Relaxed point defects in In4S3Se3 (I-4m2)

Each is one defect in a periodic cell, named by the atoms that it adds and removes. Nearby atoms may have rearranged, and its site needn't be the most stable one. Unless it was free, the lattice is the bulk crystal's, which may come from another functional.

One interstitial Ag atom (AgIn32S24Se24), relaxed in r2SCAN+rVV10 with the lattice free:
81
Lattice="7.915 7.915 0 7.9347 -7.9347 0 -11.9021 11.9021 -16.5309" pbc="T T T"
Se -6.101 7.944 -15.227
Se -1.799 7.934 -15.228
Se 1.824 7.962 -15.228
Se -1.809 15.886 -15.227
In -7.901 10.137 -15.144
In -0.011 10.127 -15.142
In -7.899 13.703 -15.142
In -0.009 13.693 -15.144
S -1.854 3.987 -15.001
S -6.071 11.919 -14.999
S -1.838 11.911 -14.999
S 1.879 11.909 -15.001
In 3.974 7.943 -13.772
In -3.949 7.953 -13.772
Se 0.005 2.121 -12.422
In -2.031 3.986 -12.396
Se 0.005 5.848 -12.421
S -3.943 5.857 -12.392
S -3.953 10.042 -12.401
Se 0.02 10.047 -12.421
S 3.968 10.038 -12.392
In -5.878 11.916 -12.434
In -2.031 11.914 -12.434
In 2.056 11.909 -12.396
S -3.956 13.788 -12.401
Se 0.02 13.774 -12.422
In 0.022 0.023 -10.911
In 0.013 7.948 -10.911
S 2.145 3.98 -9.87
S -2.119 11.916 -9.87
S -2.112 3.985 -9.837
S 2.137 11.91 -9.837
In 3.982 2.208 -9.73
In -3.939 5.766 -9.71
In 3.978 5.752 -9.73
In 3.964 10.129 -9.71
Se 2.193 7.941 -9.556
Se 5.749 7.94 -9.568
Se -5.724 7.955 -9.568
Se -2.168 7.955 -9.556
Se 3.987 -1.756 -6.971
Se 3.987 1.8 -6.984
Se 3.973 6.161 -6.984
Se 3.973 9.716 -6.971
In 1.798 0.029 -6.829
In -1.759 7.95 -6.809
In 1.785 7.946 -6.809
In 6.162 7.932 -6.829
S 7.948 1.848 -6.669
S 0.018 1.856 -6.702
S 0.012 6.112 -6.669
S 7.942 6.105 -6.702
In -3.945 3.99 -5.628
In 3.98 3.98 -5.628
In 7.949 -1.91 -4.105
S 1.89 0.024 -4.147
S 6.074 0.014 -4.138
S 9.821 0.012 -4.138
In 0.018 1.937 -4.143
In 7.946 1.936 -4.105
Se -1.847 3.972 -4.117
Se 1.88 3.973 -4.118
Se 6.08 3.988 -4.118
Se 9.806 3.988 -4.117
In 7.942 6.024 -4.143
S 6.07 7.936 -4.147
In 3.985 0.018 -2.767
In 3.975 7.942 -2.767
S 7.951 -2.104 -1.54
S 0.019 2.114 -1.538
S 7.944 2.129 -1.54
S 7.941 5.847 -1.538
In 6.17 -3.933 -1.395
In 9.735 -3.931 -1.397
In 6.159 3.957 -1.397
In 9.725 3.959 -1.395
Se 3.976 -2.133 -1.312
Se 3.966 2.169 -1.311
Se 11.919 2.159 -1.312
Se 3.994 5.792 -1.311
Ag 0.022 0.023 -0.004
